Relaxed surfaces of PbCu3S4 (P3m1)

Miller indices refer to the conventional cell with roughly a = 3.8 Å, c = 12.4 Å. A slab's termination, or an adsorbate's site, needn't be the most stable one. Unless it was free, the lattice is the bulk crystal's, which may come from another functional.

A (0001) slab (3 Cu, 1 Pb and 4 S atoms), relaxed in r2SCAN with the first 4 atoms held:
8
Lattice="3.8028 0 0 -1.9014 3.2933 0 0 0 24.0921" pbc="T T F"
Pb 0 0 5.993
S 0 2.196 7.549
Cu 0 2.196 9.813
S 0 0 10.485
S 0 0 12.6
Cu 0 2.196 13.365
Cu 1.901 1.098 15.608
S 0 2.196 15.637

A (0001) slab with H added as an adsorbate (9 Cu, 1 H, 3 Pb and 12 S atoms), relaxed in r2SCAN with the first 12 atoms held:
25
Lattice="0 6.5866 0 -5.7042 3.2933 0 0 0 24.0921" pbc="T T F"
Cu -1.901 1.098 5.987
S -3.803 2.196 5.956
S 0 2.196 5.956
Cu -3.803 4.391 5.987
Cu 0 4.391 5.987
S -1.901 5.489 5.956
Cu -3.803 2.196 8.228
Cu 0 2.196 8.228
Cu -1.901 5.489 8.228
S 0 0 8.995
S -1.901 3.293 8.995
S -3.803 6.587 8.995
S -5.693 3.287 11.103
S -1.901 3.306 11.103
S -3.814 6.58 11.103
Cu -3.783 2.184 11.781
Cu -0.02 2.184 11.781
Cu -1.901 5.511 11.781
S -3.764 2.173 14.058
S -0.039 2.173 14.058
S -1.901 5.534 14.058
Pb -0.076 0.044 15.636
Pb -1.901 3.205 15.636
Pb -3.727 6.631 15.636
H -1.901 1.098 16.412

A (0001) slab with H added as an adsorbate (9 Cu, 1 H, 3 Pb and 12 S atoms), relaxed in r2SCAN with the first 12 atoms held:
25
Lattice="0 6.5866 0 -5.7042 3.2933 0 0 0 24.0921" pbc="T T F"
Pb 0 0 5.993
Pb -1.901 3.293 5.993
Pb -3.803 6.587 5.993
S -3.803 2.196 7.549
S 0 2.196 7.549
S -1.901 5.489 7.549
Cu -3.803 2.196 9.813
Cu 0 2.196 9.813
Cu -1.901 5.489 9.813
S 0 0 10.485
S -1.901 3.293 10.485
S -3.803 6.587 10.485
S -0.038 0.022 12.618
S -1.863 3.315 12.618
S -3.803 6.543 12.618
Cu -3.803 2.196 12.907
Cu 0 2.196 13.417
Cu -1.901 5.489 13.417
Cu -1.879 1.085 15.549
Cu -3.803 4.417 15.549
Cu -0.022 4.378 15.549
S 0 2.196 15.68
S -1.901 5.489 15.68
S -3.803 2.196 15.821
H -3.803 2.196 17.174

A (0001) slab with Cl added as an adsorbate (1 Cl, 9 Cu, 3 Pb and 12 S atoms), relaxed in r2SCAN with the first 12 atoms held:
25
Lattice="0 6.5866 0 -5.7042 3.2933 0 0 0 24.0921" pbc="T T F"
Cu -1.901 1.098 5.987
S -3.803 2.196 5.956
S 0 2.196 5.956
Cu -3.803 4.391 5.987
Cu 0 4.391 5.987
S -1.901 5.489 5.956
Cu -3.803 2.196 8.228
Cu 0 2.196 8.228
Cu -1.901 5.489 8.228
S 0 0 8.995
S -1.901 3.293 8.995
S -3.803 6.587 8.995
S -5.693 3.287 11.102
S -1.901 3.306 11.102
S -3.814 6.58 11.102
Cu -3.785 2.186 11.778
Cu -0.017 2.186 11.778
Cu -1.901 5.509 11.778
S -3.733 2.155 14.054
S -0.07 2.155 14.054
S -1.901 5.57 14.054
Pb -5.685 3.282 15.635
Pb -1.901 3.315 15.635
Pb -3.822 6.576 15.635
Cl -1.901 1.098 17.611

A (0001) slab with Cl added as an adsorbate (1 Cl, 9 Cu, 3 Pb and 12 S atoms), relaxed in r2SCAN with the first 12 atoms held:
25
Lattice="0 6.5866 0 -5.7042 3.2933 0 0 0 24.0921" pbc="T T F"
Cu -1.901 1.098 5.987
S -3.803 2.196 5.956
S 0 2.196 5.956
Cu -3.803 4.391 5.987
Cu 0 4.391 5.987
S -1.901 5.489 5.956
Cu -3.803 2.196 8.228
Cu 0 2.196 8.228
Cu -1.901 5.489 8.228
S 0 0 8.995
S -1.901 3.293 8.995
S -3.803 6.587 8.995
S -5.701 3.291 11.102
S -1.905 3.291 11.102
S -3.803 6.59 11.102
Cu -3.803 2.196 11.833
Cu 0 2.196 11.761
Cu -1.901 5.489 11.761
S 0 2.196 14.019
S -1.901 5.489 14.019
S -3.803 2.196 14.13
Pb -0.033 0.019 15.647
Pb -1.869 3.312 15.647
Pb -3.803 6.549 15.647
Cl -3.803 2.196 17.698
